Relaxed crystal structures

Li4BaSb2 (R-3m), relaxed in r2SCAN:
{"group": "R-3m", "cell": {"a": 4.777, "c": 26.419}, "sites": [["Li", "6c", 0, 0, 0.1372], ["Li", "6c", 0, 0, 0.4336], ["Ba", "3a", 0, 0, 0], ["Sb", "6c", 0, 0, 0.2442]]}

K4BaBi2 (R-3m), relaxed in r2SCAN:
{"group": "R-3m", "cell": {"a": 5.984, "c": 29.153}, "sites": [["K", "6c", 0, 0, 0.1366], ["K", "6c", 0, 0, 0.3948], ["Ba", "3a", 0, 0, 0], ["Bi", "6c", 0, 0, 0.2631]]}

Na4BaBi2 (R-3m), relaxed in r2SCAN:
{"group": "R-3m", "cell": {"a": 5.382, "c": 27.783}, "sites": [["Na", "6c", 0, 0, 0.1379], ["Na", "6c", 0, 0, 0.4189], ["Ba", "3a", 0, 0, 0], ["Bi", "6c", 0, 0, 0.2548]]}

Na4BaSb2 (R-3m), relaxed in r2SCAN:
{"group": "R-3m", "cell": {"a": 5.288, "c": 27.399}, "sites": [["Na", "6c", 0, 0, 0.1376], ["Na", "6c", 0, 0, 0.4184], ["Ba", "3a", 0, 0, 0], ["Sb", "6c", 0, 0, 0.254]]}

K4BaBi2 (R3m), relaxed in r2SCAN:
{"group": "R3m", "cell": {"a": 5.994, "c": 29.508}, "sites": [["K", "3a", 0, 0, 0.995], ["K", "3a", 0, 0, 0.873], ["K", "3a", 0, 0, 0.3793], ["K", "3a", 0, 0, 0.612], ["Ba", "3a", 0, 0, 0.1335], ["Bi", "3a", 0, 0, 0.2537], ["Bi", "3a", 0, 0, 0.7498]]}

Cs4BaSb2 (R3m), relaxed in r2SCAN:
{"group": "R3m", "cell": {"a": 6.356, "c": 30.642}, "sites": [["Cs", "3a", 0, 0, 0.995], ["Cs", "3a", 0, 0, 0.8699], ["Cs", "3a", 0, 0, 0.3782], ["Cs", "3a", 0, 0, 0.6069], ["Ba", "3a", 0, 0, 0.1328], ["Sb", "3a", 0, 0, 0.2455], ["Sb", "3a", 0, 0, 0.7486]]}

K4BaBi2 (Pmm2), relaxed in r2SCAN:
{"group": "Pmm2", "cell": {"a": 6.021, "b": 5.905, "c": 8.718}, "sites": [["Ba", "1a", 0, 0, 0.99], ["K", "1d", 0.5, 0.5, 0.9983], ["K", "1a", 0, 0, 0.5354], ["K", "1d", 0.5, 0.5, 0.549], ["K", "1c", 0.5, 0, 0.2849], ["Bi", "1b", 0, 0.5, 0.251], ["Bi", "1c", 0.5, 0, 0.7756]]}

Rb4BaBi2 (R3m), relaxed in r2SCAN:
{"group": "R3m", "cell": {"a": 6.218, "c": 30.282}, "sites": [["Rb", "3a", 0, 0, 0.995], ["Rb", "3a", 0, 0, 0.8715], ["Rb", "3a", 0, 0, 0.3798], ["Rb", "3a", 0, 0, 0.6101], ["Ba", "3a", 0, 0, 0.1336], ["Bi", "3a", 0, 0, 0.2506], ["Bi", "3a", 0, 0, 0.7498]]}
